Relaxed structures from a DFT study of atomic Cl adsorbed on bare GaP(110)

They can include metastable forms and reference structures, such as a clean host or a free molecule. Learned potentials proposed many of the starting structures, and made any amorphous part.

A slab (ClGa30P30, net moment 1 μB), relaxed in r2SCAN+rVV10 with the first 24 atoms held:
61
Lattice="11.5331 0 0 0 10.8735 0 0 0 25" pbc="T T F"
P 1.923 1.507 5
P 5.767 1.509 5
P 9.61 1.507 5
P 1.922 6.945 5.001
P 5.767 6.945 5
P 9.611 6.945 5.001
Ga 0 0.376 5.609
Ga 3.845 0.375 5.609
Ga 7.688 0.375 5.609
Ga 0 5.812 5.609
Ga 3.845 5.813 5.609
Ga 7.689 5.813 5.609
Ga 1.923 2.694 7.054
Ga 5.767 2.695 7.055
Ga 9.611 2.694 7.054
P 0 4.058 7.123
P 3.844 4.06 7.124
P 7.689 4.06 7.124
Ga 1.922 8.131 7.055
Ga 5.767 8.131 7.055
Ga 9.611 8.131 7.055
P 0 9.496 7.125
P 3.844 9.496 7.125
P 7.689 9.496 7.125
P 1.922 1.377 9.041
P 5.761 1.356 9.017
P 9.614 1.371 9.043
Ga 0.002 5.433 9.047
Ga 3.838 5.446 9.048
Ga 7.687 5.449 9.044
P 9.617 6.817 9.041
Ga 7.696 10.87 9.043
P 1.918 6.826 9.05
P 5.762 6.828 9.056
Ga 0.007 10.865 9.057
Ga 3.829 10.861 9.069
Ga 5.751 2.737 10.94
P 7.696 9.464 10.948
Ga 1.922 2.658 11.045
Ga 9.61 2.688 11.022
P 0.003 4.039 10.953
P 3.823 4.064 10.969
P 7.692 4.054 10.957
Ga 9.634 8.117 11.036
P 0.008 9.506 10.994
P 3.84 9.534 11.001
Ga 1.935 8.132 11.055
Ga 5.733 8.134 11.065
Ga 7.817 0.315 12.476
Ga 0.014 0.386 12.529
Ga 0.001 5.788 12.469
Ga 3.838 5.818 12.496
Ga 7.683 5.812 12.47
P 5.726 1.253 12.755
Ga 3.637 0.047 12.927
P 9.624 1.537 13.116
P 1.886 1.564 13.118
P 1.904 6.928 13.098
P 5.772 6.933 13.107
P 9.613 6.925 13.082
Cl 3.796 9.697 14.718

A slab (ClGa30P30, net moment 1 μB), relaxed in r2SCAN+rVV10 with the first 24 atoms held:
61
Lattice="11.5331 0 0 0 10.8735 0 0 0 25" pbc="T T F"
P 1.923 1.507 5
P 5.767 1.509 5
P 9.61 1.507 5
P 1.922 6.945 5.001
P 5.767 6.945 5
P 9.611 6.945 5.001
Ga 0 0.376 5.609
Ga 3.845 0.375 5.609
Ga 7.688 0.375 5.609
Ga 0 5.812 5.609
Ga 3.845 5.813 5.609
Ga 7.689 5.813 5.609
Ga 1.923 2.694 7.054
Ga 5.767 2.695 7.055
Ga 9.611 2.694 7.054
P 0 4.058 7.123
P 3.844 4.06 7.124
P 7.689 4.06 7.124
Ga 1.922 8.131 7.055
Ga 5.767 8.131 7.055
Ga 9.611 8.131 7.055
P 0 9.496 7.125
P 3.844 9.496 7.125
P 7.689 9.496 7.125
P 1.919 1.378 9.04
P 5.763 1.384 9.042
P 9.611 1.371 9.041
Ga 3.829 5.437 9.044
Ga 7.704 5.446 9.037
P 5.767 6.8 9.031
Ga 3.838 0.002 9.053
Ga 7.683 0 9.057
Ga 0.007 5.429 9.052
P 1.919 6.823 9.053
P 9.621 6.822 9.051
Ga 0.004 10.864 9.059
P 3.834 4.025 10.942
P 7.69 4.032 10.926
Ga 9.628 2.669 11.038
P 0.017 4.028 10.959
Ga 9.611 8.147 11.034
Ga 1.948 8.153 11.038
Ga 5.735 8.203 10.956
P 0.007 9.501 10.998
P 7.689 9.514 11
P 3.835 9.553 10.97
Ga 1.928 2.617 11.079
Ga 5.762 2.655 11.063
Ga 0.038 0.386 12.536
Ga 7.677 0.414 12.53
Ga 3.671 5.737 12.479
Ga 7.826 5.741 12.463
Ga 11.529 5.774 12.467
P 5.746 6.742 12.827
Ga 3.91 0.117 12.862
P 1.97 1.469 13.119
P 5.772 1.546 13.101
P 9.629 1.516 13.096
P 1.866 6.958 13.121
P 9.639 6.951 13.111
Cl 4.15 9.472 14.471
